Relaxed structures: Pnma CaSnO3(001) on I-42d CuGaSe2(110)

2 cells of CaSnO3(001) on 2 of CuGaSe2(110), with [010] along [1-10]; the film is strained by +0.3% and −2.9% in the plane and +1.3% along its normal. The learned potential PET-MAD placed the film on the substrate, for up to three pairs of terminations. DFT then relaxed up to 6 Å on each side of the interface, with the rest of the substrate held and the rest of the film rigid, and the same atoms of each slab alone.

The interface (28 Ca, 24 Cu, 24 Ga, 84 O, 48 Se and 28 Sn atoms), relaxed in r2SCAN+rVV10:
236
Lattice="4.6083 6.4309 0 -8.9742 6.4309 0 0 0 56" pbc="T T F"
Se -3.401 2.473 6.734
Se -5.584 8.904 6.734
Se -7.938 5.701 7.075
Se -1.146 5.7 7.075
Cu -1.494 3.41 7.679
Ga -5.898 6.819 7.654
Ga 0.893 6.819 7.654
Cu -3.676 9.841 7.679
Cu -6.474 9.459 8.875
Cu 0.317 9.459 8.875
Se 0.098 2.423 9.088
Se -4.485 5.522 9.084
Se 2.306 5.522 9.084
Ga -2.25 6.434 9.073
Ga 4.541 6.435 9.073
Se -2.085 8.853 9.088
Ga -1.067 3.226 11.043
Cu -5.586 6.423 11.029
Cu 1.205 6.423 11.029
Se -5.537 8.832 11.019
Se 1.254 8.832 11.019
Ga -3.25 9.657 11.043
Se -7.863 5.647 11.063
Se -1.071 5.647 11.063
Cu 0 0 13.022
Se 0.021 2.399 13.037
Ga -4.487 3.215 13.022
Ga 2.304 3.215 13.022
Se -4.448 5.639 13.007
Se 2.343 5.639 13.007
Cu -2.183 6.431 13.022
Se -2.161 8.83 13.037
Se -3.356 2.424 15.015
Cu -1.091 3.215 15
Se -1.07 5.615 14.985
Ga -5.579 6.431 15
Ga 1.213 6.431 15
Se -5.539 8.855 15.015
Cu -3.274 9.646 15
Se -3.253 12.045 14.985
Ga 0 0 16.978
Se 0.039 2.424 16.962
Cu -4.487 3.215 16.978
Cu 2.304 3.215 16.978
Se -4.466 5.615 16.993
Se 2.326 5.615 16.993
Ga -2.183 6.431 16.978
Se -2.144 8.855 16.962
Se -5.557 8.83 18.94
Se 1.234 8.83 18.94
Ga -1.091 3.215 18.956
Se -7.843 5.639 18.971
Se -1.052 5.639 18.971
Cu -5.579 6.431 18.956
Cu 1.213 6.431 18.956
Ga -3.274 9.646 18.956
Cu 0 0 20.934
Se 0.021 2.399 20.949
Ga -4.487 3.215 20.934
Ga 2.304 3.215 20.934
Se -4.448 5.639 20.918
Se 2.343 5.639 20.918
Cu -2.183 6.431 20.934
Se -2.161 8.83 20.949
Se -3.356 2.424 22.927
Cu -1.091 3.215 22.912
Se -1.07 5.615 22.896
Ga -5.579 6.431 22.912
Ga 1.213 6.431 22.912
Se -5.539 8.855 22.927
Cu -3.274 9.646 22.912
Se -3.253 12.045 22.896
Se -2.125 8.85 24.842
Se 0.059 2.424 24.858
Cu 2.31 3.233 24.884
Se -4.462 5.596 24.901
Se 2.317 5.619 24.914
Ga -2.181 6.422 24.9
Cu 0.131 9.637 24.895
Ga -4.368 12.855 24.9
Ga -1.087 3.225 26.826
Se -5.511 8.768 26.791
Se 1.269 8.767 26.825
Ga -3.239 9.649 26.827
Se -1.089 5.645 26.926
Cu -5.605 6.374 26.856
Cu 1.203 6.351 26.922
Se -3.27 12.073 26.917
Ga -4.346 3.351 28.734
Ga -6.638 9.59 28.721
Se -0.001 2.421 28.83
Se -2.079 8.847 28.784
Se 2.291 5.562 28.893
Se -4.584 5.703 28.905
Cu -2.31 6.404 28.94
Cu 4.529 6.426 28.952
O -5.942 8.901 30.344
O -3.528 2.794 30.356
O -7.852 5.907 30.547
O -1.32 5.561 30.556
Ca 0.67 6.761 31.065
Ca -3.675 10.036 31.056
Ca -1.375 3.43 31.411
Ca -5.871 6.672 31.419
O -1.147 8.155 31.537
Sn -0.304 0.231 31.717
Sn -2.503 6.663 31.719
Sn -4.81 3.467 31.784
Sn 2.003 3.489 31.77
O -5.499 11.257 31.76
O 0.561 2.08 32.022
O -3.921 5.243 32.138
O 2.571 7.517 32.399
O -3.862 8.037 32.41
O 0.711 4.861 32.494
O -1.925 10.667 32.508
O -1.651 6.322 33.514
O 0.454 9.182 33.511
O -6.191 9.444 33.532
O -4.039 12.52 33.543
O -1.538 3.566 33.755
O -6.016 6.755 33.766
Sn -2.536 1.858 34.321
Sn -7.062 5.097 34.331
Sn -0.265 5.081 34.329
Ca 2.986 5.167 34.33
Sn -4.758 8.264 34.319
Ca -1.543 8.439 34.359
Ca 1.056 1.701 34.491
Ca -3.418 4.905 34.499
O 1.09 6.556 34.845
O -3.466 9.792 34.826
O -0.994 1.268 35.503
O 0.821 3.799 35.492
O -5.498 4.437 35.477
O -3.654 7.01 35.483
O -1.381 5.358 36.049
O -5.868 8.573 36.049
O -3.193 2.83 36.05
O -7.68 6.046 36.05
O 3.31 4.951 36.589
O -1.177 8.167 36.589
Ca -1.185 3.304 37.098
Ca -5.672 6.519 37.098
Sn -0.302 0.239 37.156
Sn -4.79 3.455 37.156
Sn 2.003 3.455 37.155
Sn -2.484 6.671 37.155
Ca 0.704 6.821 37.215
Ca -3.784 10.037 37.215
O 0.695 1.958 37.722
O -3.792 5.174 37.722
O 0.897 4.765 38.262
O 2.709 7.297 38.262
O -3.59 7.98 38.262
O -1.778 10.513 38.262
O -1.344 6.373 38.839
O 0.467 8.905 38.842
O -5.831 9.588 38.839
O -4.02 12.121 38.842
O -1.548 3.565 39.381
O -6.036 6.781 39.381
Sn -2.545 1.847 39.948
Sn -7.032 5.062 39.948
Sn -0.241 5.062 39.947
Ca 2.947 5.212 39.889
Sn -4.728 8.277 39.947
Ca -1.54 8.428 39.889
Ca 1.059 1.695 40.005
Ca -3.428 4.91 40.005
O 1.067 6.559 40.514
O -3.42 9.774 40.514
O -0.948 1.223 41.053
O 0.866 3.751 41.052
O -5.436 4.438 41.053
O -3.621 6.967 41.052
O -3.193 2.83 41.633
O -1.381 5.358 41.631
O -7.68 6.046 41.633
O -5.868 8.573 41.631
O 3.31 4.951 42.171
O -1.177 8.167 42.171
Sn -0.302 0.239 42.738
Ca -1.185 3.304 42.68
Sn -4.79 3.455 42.738
Sn 2.003 3.455 42.738
Ca -5.672 6.519 42.68
Sn -2.484 6.671 42.738
Ca 0.704 6.821 42.797
Ca -3.784 10.037 42.797
O 0.695 1.958 43.304
O -3.792 5.174 43.304
O 0.897 4.765 43.844
O 2.709 7.297 43.844
O -3.59 7.98 43.844
O -1.778 10.513 43.844
O -1.311 6.365 44.409
O 0.485 8.873 44.411
O -5.798 9.581 44.409
O -4.003 12.089 44.411
O -1.544 3.561 44.978
O -6.031 6.777 44.978
Ca 1.091 1.674 45.513
Ca -3.396 4.889 45.513
Ca 2.97 5.191 45.491
Ca -1.517 8.407 45.491
Sn -2.537 1.843 45.552
Sn -7.024 5.058 45.552
Sn -0.235 5.055 45.551
Sn -4.722 8.27 45.551
O 1.104 6.531 46.138
O -3.383 9.747 46.138
O 1.025 3.747 46.45
O -3.462 6.962 46.45
O -0.894 1.069 46.451
O -5.381 4.285 46.451
O -3.213 2.784 47.269
O -1.351 5.391 47.263
O -7.701 6 47.269
O -5.838 8.607 47.263
O 3.433 4.86 48.145
O -1.054 8.075 48.145
Sn -0.351 0.376 48.254
Sn 1.856 3.457 48.254
Sn -4.838 3.591 48.254
Sn -2.631 6.673 48.254
Ca 0.866 6.705 48.429
Ca -3.621 9.92 48.429
Ca -1.465 3.507 48.752
Ca -5.952 6.722 48.752
O 1.102 1.666 49
O -3.385 4.881 49
O 0.584 4.576 49.23
O 2.79 7.649 49.233
O -3.903 7.791 49.23
O -1.697 10.864 49.233

The strained slab of Pnma CaSnO3(001) alone (28 Ca, 84 O and 28 Sn atoms), relaxed in r2SCAN+rVV10:
140
Lattice="4.6083 6.4309 0 -8.9742 6.4309 0 0 0 32" pbc="T T F"
O -3.253 2.448 6.719
O -1.051 5.522 6.718
O -7.741 5.664 6.719
O -5.539 8.737 6.719
O 2.939 5.203 6.972
O -1.548 8.419 6.971
Ca 1.001 6.592 7.204
Ca -3.487 9.809 7.204
Ca -1.325 3.393 7.513
Ca -5.812 6.608 7.513
Sn 2.172 3.418 7.699
Sn 4.383 6.504 7.7
Sn -2.315 6.634 7.699
Sn -0.104 9.719 7.699
O 0.599 2.013 7.814
O -3.887 5.229 7.815
O 0.895 4.696 8.687
O 2.762 7.3 8.688
O -3.591 7.912 8.687
O -1.724 10.517 8.687
O -1.474 6.344 9.494
O 0.44 9.016 9.495
O -5.961 9.559 9.495
O -4.046 12.232 9.495
O -1.56 3.561 9.809
O -6.047 6.776 9.809
Sn -2.527 1.82 10.398
Sn -7.013 5.035 10.398
Sn -0.222 5.036 10.398
Ca 2.936 5.206 10.427
Sn -4.709 8.251 10.398
Ca -1.551 8.421 10.428
Ca 1.062 1.682 10.466
Ca -3.426 4.899 10.464
O 1.091 6.528 10.967
O -3.396 9.743 10.967
O -0.941 1.221 11.536
O 0.856 3.727 11.535
O -5.428 4.436 11.536
O -3.631 6.943 11.535
O -3.167 2.799 12.104
O -1.355 5.327 12.102
O -7.654 6.014 12.104
O -5.842 8.542 12.102
O 3.336 4.92 12.642
O -1.151 8.135 12.642
Sn -0.276 0.208 13.209
Ca -1.159 3.272 13.151
Sn -4.763 3.423 13.209
Sn 2.029 3.424 13.209
Ca -5.646 6.488 13.151
Sn -2.458 6.639 13.209
Ca 0.73 6.79 13.268
Ca -3.757 10.005 13.268
O 0.721 1.927 13.775
O -3.766 5.142 13.775
O 0.923 4.733 14.315
O 2.736 7.266 14.315
O -3.564 7.949 14.315
O -1.751 10.481 14.315
O -1.317 6.341 14.892
O 0.493 8.874 14.895
O -5.805 9.556 14.892
O -3.994 12.089 14.895
O -1.522 3.534 15.434
O -6.01 6.749 15.434
Ca 2.973 5.181 15.942
Ca -1.514 8.396 15.942
Sn -2.519 1.815 16.001
Sn -7.006 5.031 16.001
Sn -0.215 5.03 16
Sn -4.702 8.246 16
Ca 1.085 1.663 16.058
Ca -3.402 4.879 16.058
O 1.093 6.527 16.567
O -3.394 9.742 16.567
O -0.922 1.191 17.106
O 0.892 3.72 17.105
O -5.409 4.407 17.106
O -3.595 6.935 17.105
O -3.167 2.799 17.686
O -1.355 5.327 17.684
O -7.654 6.014 17.686
O -5.842 8.542 17.684
O 3.336 4.92 18.224
O -1.151 8.135 18.224
Ca -1.159 3.272 18.733
Ca -5.646 6.488 18.733
Sn -0.276 0.208 18.791
Sn -4.763 3.423 18.791
Sn 2.029 3.424 18.791
Sn -2.458 6.639 18.791
Ca 0.73 6.79 18.85
Ca -3.757 10.005 18.85
O 0.721 1.927 19.357
O -3.766 5.142 19.357
O 0.923 4.733 19.897
O 2.736 7.266 19.897
O -3.564 7.949 19.897
O -1.751 10.481 19.897
O -1.285 6.334 20.462
O 0.511 8.842 20.464
O -5.772 9.549 20.462
O -3.976 12.057 20.464
O -1.518 3.53 21.031
O -6.005 6.745 21.031
Ca 2.996 5.16 21.544
Ca -1.491 8.375 21.544
Ca 1.117 1.642 21.566
Sn -2.511 1.811 21.605
Ca -3.37 4.857 21.566
Sn -6.998 5.027 21.605
Sn -0.209 5.023 21.604
Sn -4.696 8.239 21.604
O 1.13 6.5 22.191
O -3.357 9.715 22.191
O -0.868 1.038 22.504
O 1.051 3.715 22.503
O -5.355 4.253 22.504
O -3.436 6.931 22.503
O -3.187 2.753 23.322
O -1.325 5.36 23.316
O -7.674 5.968 23.322
O -5.812 8.575 23.316
O 3.459 4.828 24.198
O -1.028 8.044 24.198
Sn -0.325 0.344 24.307
Sn 1.882 3.426 24.307
Sn -4.812 3.559 24.307
Sn -2.605 6.641 24.307
Ca 0.892 6.673 24.482
Ca -3.595 9.888 24.482
Ca -1.439 3.475 24.805
Ca -5.926 6.69 24.805
O 1.128 1.634 25.053
O -3.359 4.849 25.053
O 0.61 4.544 25.283
O 2.816 7.617 25.286
O -3.877 7.76 25.283
O -1.671 10.833 25.286
